Relaxed structures: F-43m ZnS(111)B on P-6m2 GaSe(0001)

4 cells of ZnS(111)B on 4 of GaSe(0001), with [1-10] along [11-20]; the film is strained by −1.0% and −1.0% in the plane and +0.7% along its normal. The learned potential PET-MAD placed the film on the substrate, for up to three pairs of terminations. DFT then relaxed up to 6 Å on each side of the interface, with the rest of the substrate held and the rest of the film rigid, and the same atoms of each slab alone.

The interface (32 Ga, 32 S, 32 Se and 32 Zn atoms), relaxed in r2SCAN+rVV10:
128
Lattice="7.5196 0 0 -3.7598 6.5122 0 0 0 67.2" pbc="T T F"
Se -0.001 0.003 6.549
Se 3.759 0.003 6.549
Se -1.881 3.259 6.549
Se 1.879 3.259 6.549
Ga -0.002 2.173 7.71
Ga 3.758 2.173 7.71
Ga -1.882 5.429 7.71
Ga 1.878 5.429 7.71
Ga 0.001 2.171 10.151
Ga 3.761 2.171 10.151
Ga -1.879 5.427 10.151
Ga 1.881 5.427 10.151
Se 0 0 11.312
Se 3.76 0 11.312
Se -1.88 3.256 11.312
Se 1.88 3.256 11.312
Se 1.88 1.085 14.579
Se 5.64 1.085 14.579
Se 0 4.341 14.579
Se 3.76 4.341 14.579
Ga 0 0 15.737
Ga 3.76 0 15.737
Ga -1.88 3.256 15.737
Ga 1.88 3.256 15.737
Ga 0 0 18.169
Ga 3.76 0 18.169
Ga -1.88 3.256 18.169
Ga 1.88 3.256 18.169
Se 1.88 1.085 19.327
Se 5.64 1.085 19.327
Se 0 4.341 19.327
Se 3.76 4.341 19.327
Se 0 0 22.594
Se 3.76 0 22.594
Se -1.88 3.256 22.594
Se 1.88 3.256 22.594
Ga 0 2.171 23.751
Ga 3.76 2.171 23.751
Ga -1.88 5.427 23.751
Ga 1.88 5.427 23.751
Ga 0 2.171 26.183
Ga 3.76 2.171 26.183
Ga -1.88 5.427 26.183
Ga 1.88 5.427 26.183
Se 0 0 27.34
Se 3.76 0 27.34
Se -1.88 3.256 27.34
Se 1.88 3.256 27.34
Se 1.88 1.085 30.607
Se 5.64 1.085 30.607
Se 0 4.341 30.607
Se 3.76 4.341 30.607
Ga 0 0 31.782
Ga 3.76 0.01 31.759
Ga 1.889 3.251 31.759
Ga 5.63 3.251 31.759
Ga 3.762 0.104 34.191
Ga 1.975 3.198 34.191
Ga 5.547 3.198 34.191
Ga -3.758 6.509 34.222
Se 0.002 4.337 35.155
Se 1.876 1.078 35.408
Se 5.646 1.079 35.408
Se 3.761 4.344 35.408
Zn -0.001 4.332 37.621
S 3.76 2.16 38.519
S 0 2.23 38.608
S -1.82 5.381 38.609
S 1.818 5.381 38.609
Zn 3.758 6.502 39.293
Zn 3.759 0.121 39.518
Zn 1.994 3.179 39.518
Zn 5.526 3.18 39.518
S 3.759 6.503 41.657
S 1.883 3.244 41.812
S 5.634 3.244 41.812
S -0.001 6.508 41.812
Zn 1.858 1.065 42.569
Zn 5.659 1.065 42.569
Zn -0.001 4.332 42.57
Zn 3.759 4.356 42.569
S 1.878 1.078 44.891
S 5.638 1.078 44.891
S -0.002 4.334 44.891
S 3.758 4.334 44.891
Zn -0.002 2.163 45.689
Zn 3.758 2.163 45.689
Zn -1.881 5.419 45.689
Zn 1.878 5.419 45.689
S -0.002 2.163 48.013
S 3.758 2.163 48.013
S -1.882 5.419 48.013
S 1.878 5.419 48.013
Zn 1.878 3.248 48.811
Zn 5.638 3.248 48.811
Zn -0.002 6.504 48.811
Zn 3.758 6.504 48.811
S 1.878 3.249 51.135
S 5.638 3.249 51.135
S -0.002 6.505 51.135
S 3.758 6.505 51.135
Zn 1.878 1.077 51.933
Zn 5.638 1.077 51.933
Zn -0.002 4.333 51.933
Zn 3.758 4.333 51.933
S 1.878 1.078 54.257
S 5.638 1.078 54.257
S -0.002 4.334 54.257
S 3.758 4.334 54.257
Zn -0.002 2.163 55.055
Zn 3.758 2.163 55.055
Zn -1.881 5.419 55.055
Zn 1.878 5.419 55.055
S -0.003 2.165 57.391
S 3.757 2.174 57.37
S -1.889 5.418 57.37
S 1.883 5.418 57.37
Zn -0.003 6.508 58.116
Zn 1.89 3.259 58.219
Zn 5.625 3.258 58.22
Zn 3.757 6.491 58.221
S 2.03 3.345 60.54
S 5.475 3.345 60.54
S 3.753 6.331 60.541
S -0.007 6.511 60.49
Zn 1.755 1.151 60.645
Zn 5.751 1.153 60.644
Zn -0.008 4.204 60.645

The strained slab of F-43m ZnS(111)B alone (32 S and 32 Zn atoms), relaxed in r2SCAN+rVV10:
64
Lattice="7.5196 0 0 -3.7598 6.5122 0 0 0 36" pbc="T T F"
Zn -0.005 4.335 6.565
S 3.757 2.165 7.309
S -0.003 2.228 7.397
S -1.828 5.388 7.397
S 1.82 5.388 7.395
Zn 3.755 6.505 8.064
Zn 3.756 0.145 8.315
Zn 2.008 3.175 8.315
Zn 5.506 3.174 8.315
S 3.756 6.504 10.439
S 1.879 3.247 10.61
S 5.633 3.247 10.611
S -0.004 6.507 10.61
Zn 1.855 1.065 11.359
Zn 5.657 1.065 11.359
Zn -0.003 4.333 11.364
Zn 3.756 4.358 11.36
S 1.877 1.075 13.683
S 5.636 1.075 13.683
S -0.003 4.331 13.683
S 3.757 4.331 13.683
Zn -0.003 2.16 14.481
Zn 3.757 2.16 14.481
Zn -1.883 5.416 14.481
Zn 1.877 5.416 14.481
S -0.003 2.16 16.805
S 3.756 2.16 16.805
S -1.883 5.417 16.805
S 1.877 5.417 16.805
Zn 1.877 3.245 17.604
Zn 5.637 3.245 17.604
Zn -0.003 6.501 17.604
Zn 3.757 6.501 17.604
S 1.877 3.246 19.927
S 5.636 3.246 19.927
S -0.003 6.502 19.927
S 3.757 6.502 19.927
Zn 1.877 1.074 20.726
Zn 5.637 1.074 20.726
Zn -0.003 4.33 20.726
Zn 3.757 4.33 20.726
S 1.877 1.075 23.049
S 5.636 1.075 23.049
S -0.003 4.331 23.049
S 3.757 4.331 23.049
Zn -0.003 2.16 23.848
Zn 3.757 2.16 23.848
Zn -1.883 5.416 23.848
Zn 1.877 5.416 23.848
S -0.004 2.162 26.184
S 3.755 2.171 26.162
S -1.89 5.415 26.163
S 1.882 5.416 26.162
Zn -0.004 6.505 26.908
Zn 1.888 3.256 27.012
Zn 5.623 3.256 27.012
Zn 3.756 6.489 27.013
S 2.029 3.342 29.332
S 5.474 3.342 29.333
S 3.751 6.328 29.334
S -0.008 6.508 29.283
Zn 1.753 1.148 29.437
Zn 5.749 1.15 29.437
Zn -0.01 4.201 29.438

The interface (32 Ga, 32 S, 32 Se and 32 Zn atoms), relaxed in r2SCAN+rVV10:
128
Lattice="7.5196 0 0 -3.7598 6.5122 0 0 0 67.2" pbc="T T F"
Se 1.879 1.089 6.551
Se 5.638 1.089 6.551
Se -0.001 4.345 6.551
Se 3.759 4.345 6.551
Ga 3.757 0.003 7.713
Ga 7.517 0.003 7.713
Ga 1.877 3.259 7.713
Ga 5.637 3.259 7.713
Ga 0.001 0 10.153
Ga 3.761 0 10.153
Ga -1.879 3.256 10.153
Ga 1.881 3.256 10.153
Se 1.88 1.085 11.314
Se 5.64 1.085 11.314
Se 0 4.341 11.314
Se 3.76 4.341 11.314
Se 0 0 14.581
Se 3.76 0 14.581
Se -1.88 3.256 14.581
Se 1.88 3.256 14.581
Ga 0 2.171 15.738
Ga 3.76 2.171 15.738
Ga -1.88 5.427 15.738
Ga 1.88 5.427 15.738
Ga 0 2.171 18.17
Ga 3.76 2.171 18.17
Ga -1.88 5.427 18.17
Ga 1.88 5.427 18.17
Se 0 0 19.327
Se 3.76 0 19.327
Se -1.88 3.256 19.327
Se 1.88 3.256 19.327
Se 1.88 1.085 22.594
Se 5.64 1.085 22.594
Se 0 4.341 22.594
Se 3.76 4.341 22.594
Ga 0 0 23.752
Ga 3.76 0 23.752
Ga -1.88 3.256 23.752
Ga 1.88 3.256 23.752
Ga 0 0 26.184
Ga 3.76 0 26.184
Ga -1.88 3.256 26.184
Ga 1.88 3.256 26.184
Se 1.88 1.085 27.342
Se 5.64 1.085 27.342
Se 0 4.341 27.342
Se 3.76 4.341 27.342
Se 0 0 30.609
Se 3.76 0 30.609
Se -1.88 3.256 30.609
Se 1.88 3.256 30.609
Ga 0 2.171 31.782
Ga 3.76 2.182 31.76
Ga -1.889 5.421 31.76
Ga 1.889 5.421 31.761
Ga 0.001 2.17 34.223
Ga 3.76 2.278 34.192
Ga -1.974 5.372 34.192
Ga 1.975 5.372 34.193
Se 0 6.511 35.154
Se 0.001 0.006 35.409
Se -1.874 3.252 35.409
Se 1.875 3.252 35.409
Zn 3.754 0.007 37.619
S 3.755 4.35 38.518
S 1.936 1.059 38.606
S 5.574 1.059 38.605
S -0.005 4.419 38.607
Zn -0.006 2.179 39.291
Zn 3.755 2.311 39.516
Zn -1.998 5.37 39.516
Zn 1.989 5.37 39.516
S -0.005 2.183 41.654
S 3.755 2.189 41.81
S -1.89 5.436 41.811
S 1.88 5.436 41.811
Zn -0.005 0.036 42.567
Zn 3.755 0.013 42.568
Zn -1.865 3.257 42.567
Zn 1.855 3.257 42.567
S -0.005 0.013 44.889
S 3.755 0.013 44.889
S -1.885 3.27 44.889
S 1.875 3.27 44.889
Zn 1.875 1.098 45.687
Zn 5.635 1.098 45.687
Zn -0.005 4.354 45.687
Zn 3.755 4.354 45.687
S 1.875 1.099 48.011
S 5.634 1.099 48.011
S -0.005 4.355 48.011
S 3.755 4.355 48.011
Zn -0.005 2.183 48.809
Zn 3.755 2.183 48.809
Zn -1.885 5.44 48.809
Zn 1.875 5.44 48.809
S -0.005 2.184 51.133
S 3.755 2.184 51.133
S -1.885 5.44 51.133
S 1.875 5.44 51.133
Zn -0.005 0.013 51.931
Zn 3.755 0.013 51.931
Zn -1.885 3.269 51.931
Zn 1.875 3.269 51.931
S -0.005 0.013 54.255
S 3.755 0.013 54.255
S -1.885 3.27 54.255
S 1.875 3.27 54.255
Zn 1.875 1.098 55.053
Zn 5.635 1.098 55.053
Zn -0.005 4.354 55.053
Zn 3.755 4.354 55.053
S 1.874 1.101 57.389
S 5.633 1.109 57.367
S -0.012 4.354 57.368
S 3.759 4.354 57.367
Zn 1.874 5.444 58.113
Zn -0.019 2.194 58.218
Zn 3.766 2.195 58.217
Zn -1.886 5.427 58.218
S -0.168 2.281 60.538
S 3.907 2.28 60.538
S -1.891 5.266 60.539
S 1.87 5.446 60.488
Zn 0.107 0.088 60.642
Zn 3.631 0.087 60.642
Zn 1.868 3.14 60.643

The interface (32 Ga, 32 S, 32 Se and 32 Zn atoms), relaxed in r2SCAN+rVV10:
128
Lattice="7.5196 0 0 -3.7598 6.5122 0 0 0 71.68" pbc="T T F"
Se 1.879 1.089 7.731
Se 5.638 1.089 7.731
Se -0.001 4.345 7.731
Se 3.759 4.345 7.731
Ga 3.757 0.003 8.893
Ga 7.517 0.003 8.893
Ga 1.877 3.259 8.893
Ga 5.637 3.259 8.893
Ga 0.001 0 11.334
Ga 3.761 0 11.334
Ga -1.879 3.256 11.334
Ga 1.881 3.256 11.334
Se 1.88 1.085 12.495
Se 5.64 1.085 12.495
Se 0 4.341 12.495
Se 3.76 4.341 12.495
Se 0 0 15.762
Se 3.76 0 15.762
Se -1.88 3.256 15.762
Se 1.88 3.256 15.762
Ga 0 2.171 16.919
Ga 3.76 2.171 16.919
Ga -1.88 5.427 16.919
Ga 1.88 5.427 16.919
Ga 0 2.171 19.35
Ga 3.76 2.171 19.35
Ga -1.88 5.427 19.35
Ga 1.88 5.427 19.35
Se 0 0 20.508
Se 3.76 0 20.508
Se -1.88 3.256 20.508
Se 1.88 3.256 20.508
Se 1.88 1.085 23.775
Se 5.64 1.085 23.775
Se 0 4.341 23.775
Se 3.76 4.341 23.775
Ga 0 0 24.933
Ga 3.76 0 24.933
Ga -1.88 3.256 24.933
Ga 1.88 3.256 24.933
Ga 0 0 27.365
Ga 3.76 0 27.365
Ga -1.88 3.256 27.365
Ga 1.88 3.256 27.365
Se 1.88 1.085 28.523
Se 5.64 1.085 28.523
Se 0 4.341 28.523
Se 3.76 4.341 28.523
Se 0 0 31.79
Se 3.76 0 31.79
Se -1.88 3.256 31.79
Se 1.88 3.256 31.79
Ga -0.001 2.17 32.94
Ga 3.76 2.17 32.941
Ga 1.879 5.427 32.941
Ga -1.88 5.427 32.952
Ga 0 2.167 35.367
Ga 3.754 2.166 35.367
Ga -1.882 5.422 35.394
Ga 1.877 5.417 35.367
Se 3.77 0 36.53
Se 7.504 0 36.529
Se 1.877 3.248 36.519
Se 5.636 3.236 36.527
S 1.85 0.971 39.575
S -0.072 4.302 39.575
S 3.774 4.302 39.575
Zn 0.346 2.323 40.522
Zn 3.354 2.323 40.523
Zn 1.851 4.924 40.525
Zn -1.909 5.362 40.485
S -0.051 2.087 42.79
S 3.744 2.088 42.792
S -1.913 5.354 42.823
S 1.847 5.371 42.794
Zn 1.846 3.18 43.606
Zn 5.607 3.203 43.595
Zn -0.05 6.428 43.595
Zn 3.744 6.428 43.595
S 1.847 3.182 45.92
S 5.607 3.182 45.92
S -0.033 6.438 45.92
S 3.727 6.438 45.92
Zn 1.847 1.01 46.718
Zn 5.607 1.01 46.718
Zn -0.032 4.267 46.718
Zn 3.727 4.267 46.718
S 1.847 1.011 49.042
S 5.607 1.011 49.042
S -0.033 4.267 49.042
S 3.727 4.267 49.042
Zn -0.033 2.096 49.84
Zn 3.727 2.096 49.84
Zn -1.912 5.352 49.84
Zn 1.847 5.352 49.84
S -0.033 2.097 52.164
S 3.727 2.097 52.164
S -1.912 5.353 52.164
S 1.847 5.353 52.164
Zn 1.847 3.181 52.963
Zn 5.607 3.181 52.963
Zn -0.033 6.437 52.963
Zn 3.727 6.437 52.963
S 1.847 3.182 55.286
S 5.607 3.182 55.286
S -0.033 6.438 55.286
S 3.727 6.438 55.286
Zn 1.847 1.01 56.085
Zn 5.607 1.01 56.085
Zn -0.032 4.267 56.085
Zn 3.727 4.267 56.085
S 1.776 1.055 58.422
S 5.677 1.057 58.424
S -0.033 4.188 58.423
S 3.724 4.272 58.356
Zn 3.726 2.086 59.074
Zn -1.9 5.363 59.073
Zn 1.832 5.364 59.078
Zn -0.033 2.099 59.581
S 3.723 2.115 61.376
S -1.921 5.352 61.377
S 1.855 5.354 61.381
Zn -0.035 6.445 61.613
S -0.035 2.104 62.029
Zn 2.073 3.321 62.523
Zn 5.375 3.32 62.52
Zn 3.729 6.187 62.517
S 3.727 4.28 63.966

The strained slab of F-43m ZnS(111)B alone (32 S and 32 Zn atoms), relaxed in r2SCAN+rVV10:
64
Lattice="7.5196 0 0 -3.7598 6.5122 0 0 0 38.4" pbc="T T F"
S 1.842 0.953 6.995
S -0.081 4.284 6.995
S 3.765 4.284 6.995
Zn -1.918 5.344 7.913
Zn 0.349 2.311 7.955
Zn 3.336 2.311 7.955
Zn 1.842 4.898 7.955
S -0.054 2.077 10.221
S 3.737 2.077 10.221
S 1.842 5.36 10.222
S -1.918 5.342 10.251
Zn 1.842 3.171 11.038
Zn 5.602 3.192 11.024
Zn -0.056 6.417 11.025
Zn 3.74 6.416 11.024
S 1.843 3.168 13.349
S 5.602 3.168 13.349
S -0.037 6.424 13.349
S 3.722 6.424 13.349
Zn 1.843 0.997 14.147
Zn 5.602 0.997 14.147
Zn -0.037 4.253 14.147
Zn 3.723 4.253 14.147
S 1.842 0.998 16.471
S 5.602 0.998 16.471
S -0.037 4.254 16.471
S 3.722 4.254 16.471
Zn -0.037 2.082 17.269
Zn 3.723 2.082 17.269
Zn -1.917 5.338 17.269
Zn 1.843 5.338 17.269
S -0.037 2.083 19.593
S 3.722 2.083 19.593
S -1.917 5.339 19.593
S 1.843 5.339 19.593
Zn 1.843 3.167 20.391
Zn 5.602 3.167 20.391
Zn -0.037 6.424 20.391
Zn 3.722 6.424 20.391
S 1.843 3.168 22.715
S 5.602 3.168 22.715
S -0.037 6.424 22.715
S 3.722 6.424 22.715
Zn 1.843 0.997 23.513
Zn 5.602 0.997 23.513
Zn -0.037 4.253 23.513
Zn 3.723 4.253 23.513
S 3.719 4.258 25.785
S 1.771 1.041 25.851
S 5.672 1.043 25.853
S -0.038 4.174 25.851
Zn 3.721 2.072 26.503
Zn -1.905 5.349 26.501
Zn 1.827 5.351 26.506
Zn -0.038 2.085 27.01
S 3.718 2.101 28.805
S -1.926 5.338 28.805
S 1.851 5.34 28.81
Zn -0.04 6.431 29.041
S -0.04 2.09 29.458
Zn 5.371 3.306 29.948
Zn 3.724 6.173 29.945
Zn 2.068 3.307 29.951
S 3.722 4.266 31.395
